Relaxed structures: Fm-3m CaF2(110) on F-43m HfPdSn(110)

4 cells of CaF2(110) on 3 of HfPdSn(110), with [1-10] along [1-1-2]; the film is strained by +0.5% and +0.5% in the plane and −0.5% along its normal. The learned potential PET-MAD placed the film on the substrate, for up to three pairs of terminations. DFT then relaxed up to 6 Å on each side of the interface, with the rest of the substrate held and the rest of the film rigid, and the same atoms of each slab alone.

The interface (40 Ca, 80 F, 30 Hf, 30 Pd and 30 Sn atoms), relaxed in r2SCAN+rVV10:
210
Lattice="4.4555 6.301 0 -8.911 6.301 0 0 0 53.76" pbc="T T F"
Sn -6.681 6.199 6.638
Sn -2.226 6.199 6.638
Sn 2.23 6.199 6.638
Pd 0.001 1.553 6.917
Hf -2.224 3.116 6.949
Pd -4.455 7.854 6.917
Pd 0.001 7.854 6.917
Hf -6.679 9.418 6.949
Hf -2.224 9.418 6.949
Hf 0.002 0.003 9.018
Hf -4.453 6.304 9.018
Hf 0.002 6.304 9.018
Sn -4.455 3.163 9.069
Sn 0 3.163 9.069
Pd -6.684 4.73 9.093
Pd -2.228 4.73 9.093
Pd 2.227 4.73 9.093
Sn -4.455 9.464 9.069
Pd 0 1.575 11.295
Hf -2.228 3.151 11.295
Hf 2.228 3.151 11.295
Sn -6.683 6.301 11.295
Sn -2.228 6.301 11.295
Sn 2.228 6.301 11.295
Pd -4.455 7.876 11.295
Pd 0 7.876 11.295
Hf -2.228 9.452 11.295
Hf 0 0 13.523
Sn -4.456 3.151 13.523
Sn 0 3.151 13.523
Pd -6.683 4.726 13.523
Pd -2.228 4.726 13.523
Pd 2.228 4.726 13.523
Hf -4.455 6.301 13.523
Hf 0 6.301 13.523
Sn -4.455 9.452 13.523
Pd 0 1.575 15.751
Hf -2.228 3.151 15.751
Hf 2.228 3.151 15.751
Sn -6.683 6.301 15.751
Sn -2.228 6.301 15.751
Sn 2.228 6.301 15.751
Pd -4.455 7.876 15.751
Pd 0 7.876 15.751
Hf -2.228 9.452 15.751
Hf 0 0 17.979
Sn -4.456 3.151 17.979
Sn 0 3.151 17.979
Pd -6.683 4.726 17.979
Pd -2.228 4.726 17.979
Pd 2.228 4.726 17.979
Hf -4.455 6.301 17.979
Hf 0 6.301 17.979
Sn -4.455 9.452 17.979
Pd 0 1.575 20.206
Hf -2.228 3.151 20.206
Hf 2.228 3.151 20.206
Sn -6.683 6.301 20.206
Sn -2.228 6.301 20.206
Sn 2.228 6.301 20.206
Pd -4.455 7.876 20.206
Pd 0 7.876 20.206
Hf -2.228 9.452 20.206
Sn -4.458 3.154 22.43
Sn 0 3.154 22.433
Pd -6.683 4.73 22.436
Pd -2.224 4.729 22.437
Pd 2.234 4.73 22.432
Hf -8.905 6.302 22.447
Hf -4.454 6.292 22.437
Hf -0.001 6.296 22.437
Sn -4.447 9.45 22.429
Pd 0.001 1.564 24.649
Sn 2.23 6.342 24.63
Pd -4.442 7.854 24.631
Pd -0.003 7.87 24.64
Hf -2.238 3.171 24.688
Sn -6.67 6.337 24.656
Sn -2.232 6.333 24.651
Hf -6.666 9.451 24.667
Hf -2.227 9.455 24.693
Pd 2.236 4.725 26.733
Pd -6.699 4.771 26.817
Pd -2.185 4.766 26.81
Sn 0.019 3.164 26.902
Hf 0.046 6.329 26.867
Hf 4.414 6.257 26.904
Sn -4.447 9.37 26.923
Hf -4.437 6.213 26.952
Sn -0.002 9.417 26.966
F 3.764 6.515 28.778
F -4.263 6.169 28.967
F 0.505 6.457 28.953
Ca -2.308 1.757 29.619
Ca -2.672 11.011 29.83
Ca -0.367 4.577 29.876
F -2.483 3.984 29.956
Ca -4.769 8.131 29.95
F -6.654 6.895 30.147
F -2.582 8.765 30.066
F -4.806 10.361 30.074
F -0.305 2.461 30.243
F 2.91 6.976 31.641
F 0.774 8.586 31.586
F -5.737 4.137 31.66
F 0.966 4.248 31.675
Ca -3.553 4.766 31.724
F -1.314 5.703 31.659
Ca 0.936 1.504 31.753
F -3.687 7.054 31.759
Ca -1.422 7.995 31.761
Ca 3.155 4.752 31.923
F -5.88 8.755 31.922
F -3.617 11.838 31.901
F -0.216 2.395 33.582
F -2.431 3.957 33.569
Ca -0.206 4.785 33.636
Ca 1.987 7.895 33.588
F -2.446 8.718 33.636
F -4.65 5.514 33.703
F -6.879 7.09 33.725
F -0.236 7.14 33.663
Ca -4.689 7.883 33.698
Ca -2.419 11.072 33.688
F 1.993 5.566 33.757
F -4.637 10.242 33.751
Ca 0.901 1.604 35.576
F 0.907 3.964 35.576
Ca -3.554 4.755 35.576
Ca 3.129 4.755 35.576
F -1.331 5.547 35.575
F -3.548 7.115 35.576
F 3.135 7.115 35.576
Ca -1.326 7.905 35.576
F -5.787 8.697 35.575
F 0.897 8.697 35.575
F -1.32 10.265 35.576
F -3.559 11.848 35.575
F -0.217 2.396 37.485
F -2.434 3.964 37.486
Ca -0.212 4.755 37.486
F -4.673 5.547 37.485
F 2.011 5.547 37.485
F -6.89 7.115 37.486
F -0.206 7.115 37.486
Ca -4.668 7.905 37.486
Ca 2.015 7.905 37.486
F -2.445 8.697 37.485
F -4.662 10.265 37.486
Ca -2.44 11.056 37.486
Ca 0.901 1.604 39.395
F 0.907 3.964 39.395
Ca -3.554 4.755 39.395
Ca 3.129 4.755 39.395
F -1.331 5.547 39.394
F -3.548 7.115 39.395
F 3.135 7.115 39.395
Ca -1.326 7.905 39.395
F -5.787 8.697 39.394
F 0.897 8.697 39.394
F -1.32 10.265 39.395
F -3.559 11.848 39.394
F -0.217 2.396 41.304
F -2.434 3.964 41.305
Ca -0.212 4.755 41.305
F -4.673 5.547 41.304
F 2.011 5.547 41.304
F -6.89 7.115 41.305
F -0.206 7.115 41.305
Ca -4.668 7.905 41.305
Ca 2.015 7.905 41.305
F -2.445 8.697 41.304
F -4.662 10.265 41.305
Ca -2.44 11.056 41.305
Ca 0.903 1.604 43.187
F 0.908 3.965 43.223
Ca -3.552 4.755 43.187
Ca 3.131 4.755 43.187
F -1.324 5.543 43.224
F -3.547 7.116 43.223
F 3.136 7.116 43.223
Ca -1.324 7.905 43.187
F -5.78 8.694 43.224
F 0.903 8.694 43.224
F -1.32 10.266 43.223
F -3.552 11.844 43.224
F -0.219 2.399 45.098
F -2.426 3.961 45.095
F -4.675 5.55 45.098
F 2.009 5.55 45.098
F -6.882 7.112 45.095
F -0.198 7.112 45.095
F -2.447 8.7 45.098
F -4.654 10.262 45.095
Ca -0.209 4.753 45.203
Ca -4.665 7.904 45.203
Ca 2.018 7.904 45.203
Ca -2.437 11.055 45.203
Ca 0.907 1.603 46.861
Ca -3.548 4.753 46.861
Ca 3.135 4.753 46.861
Ca -1.321 7.904 46.861
F 0.974 3.921 47.044
F -1.38 5.585 47.044
F -3.481 7.071 47.044
F 3.202 7.071 47.044
F -5.836 8.735 47.044
F 0.848 8.735 47.044
F -1.254 10.222 47.044
F -3.608 11.886 47.044

The strained slab of Fm-3m CaF2(110) alone (40 Ca and 80 F atoms), relaxed in r2SCAN+rVV10:
120
Lattice="4.4555 6.301 0 -8.911 6.301 0 0 0 30.24" pbc="T T F"
F -0.247 2.438 6.533
F -2.357 3.93 6.533
F -4.703 5.589 6.533
F 1.981 5.589 6.533
F -6.813 7.081 6.533
F -0.13 7.081 6.533
F -2.475 8.739 6.533
F -4.585 10.232 6.533
Ca -0.189 4.76 6.697
Ca -4.645 7.91 6.697
Ca 2.038 7.91 6.697
Ca -2.417 11.061 6.697
Ca 0.924 1.61 8.368
Ca -3.532 4.76 8.368
Ca 3.151 4.76 8.368
Ca -1.304 7.911 8.368
F 0.933 3.967 8.468
F -1.313 5.554 8.467
F -3.523 7.117 8.468
F 3.16 7.117 8.468
F -5.768 8.705 8.467
F 0.915 8.705 8.467
F -1.295 10.268 8.468
F -3.541 11.855 8.467
F -0.194 2.4 10.343
F -2.417 3.972 10.343
F -4.65 5.551 10.343
F 2.034 5.551 10.343
F -6.872 7.122 10.343
F -0.189 7.122 10.343
F -2.422 8.701 10.343
F -4.645 10.273 10.343
Ca -0.192 4.761 10.377
Ca -4.648 7.911 10.377
Ca 2.036 7.911 10.377
Ca -2.42 11.062 10.377
Ca 0.92 1.611 12.256
F 0.926 3.97 12.256
Ca -3.535 4.761 12.256
Ca 3.148 4.761 12.256
F -1.312 5.553 12.255
F -3.53 7.121 12.256
F 3.154 7.121 12.256
Ca -1.308 7.912 12.256
F -5.768 8.704 12.255
F 0.915 8.704 12.255
F -1.302 10.271 12.256
F -3.54 11.854 12.255
F -0.199 2.403 14.165
F -2.416 3.97 14.166
Ca -0.194 4.761 14.166
F -4.654 5.553 14.165
F 2.029 5.553 14.165
F -6.871 7.121 14.166
F -0.188 7.121 14.166
Ca -4.649 7.912 14.166
Ca 2.034 7.912 14.166
F -2.426 8.704 14.165
F -4.643 10.271 14.166
Ca -2.422 11.062 14.166
Ca 0.92 1.611 16.075
F 0.926 3.97 16.075
Ca -3.535 4.761 16.075
Ca 3.148 4.761 16.075
F -1.312 5.553 16.074
F -3.53 7.121 16.075
F 3.154 7.121 16.075
Ca -1.308 7.912 16.075
F -5.768 8.704 16.074
F 0.915 8.704 16.074
F -1.302 10.271 16.075
F -3.54 11.854 16.074
F -0.199 2.403 17.984
F -2.416 3.97 17.985
Ca -0.194 4.761 17.985
F -4.654 5.553 17.984
F 2.029 5.553 17.984
F -6.871 7.121 17.985
F -0.188 7.121 17.985
Ca -4.649 7.912 17.985
Ca 2.034 7.912 17.985
F -2.426 8.704 17.984
F -4.643 10.271 17.985
Ca -2.422 11.062 17.985
Ca 0.922 1.61 19.867
F 0.927 3.972 19.903
Ca -3.533 4.761 19.867
Ca 3.15 4.761 19.867
F -1.306 5.549 19.904
F -3.529 7.122 19.903
F 3.154 7.122 19.903
Ca -1.306 7.912 19.867
F -5.761 8.7 19.904
F 0.922 8.7 19.904
F -1.301 10.273 19.903
F -3.533 11.851 19.904
F -0.201 2.406 21.778
F -2.408 3.968 21.776
F -4.656 5.556 21.778
F 2.027 5.556 21.778
F -6.863 7.118 21.776
F -0.18 7.118 21.776
F -2.428 8.707 21.778
F -4.635 10.269 21.776
Ca -0.191 4.76 21.883
Ca -4.646 7.91 21.883
Ca 2.037 7.91 21.883
Ca -2.419 11.061 21.883
Ca 0.926 1.609 23.541
Ca -3.53 4.76 23.541
Ca 3.154 4.76 23.541
Ca -1.302 7.91 23.541
F 0.993 3.927 23.725
F -1.362 5.591 23.724
F -3.463 7.078 23.725
F 3.22 7.078 23.725
F -5.817 8.742 23.724
F 0.866 8.742 23.724
F -1.235 10.228 23.725
F -3.589 11.892 23.724
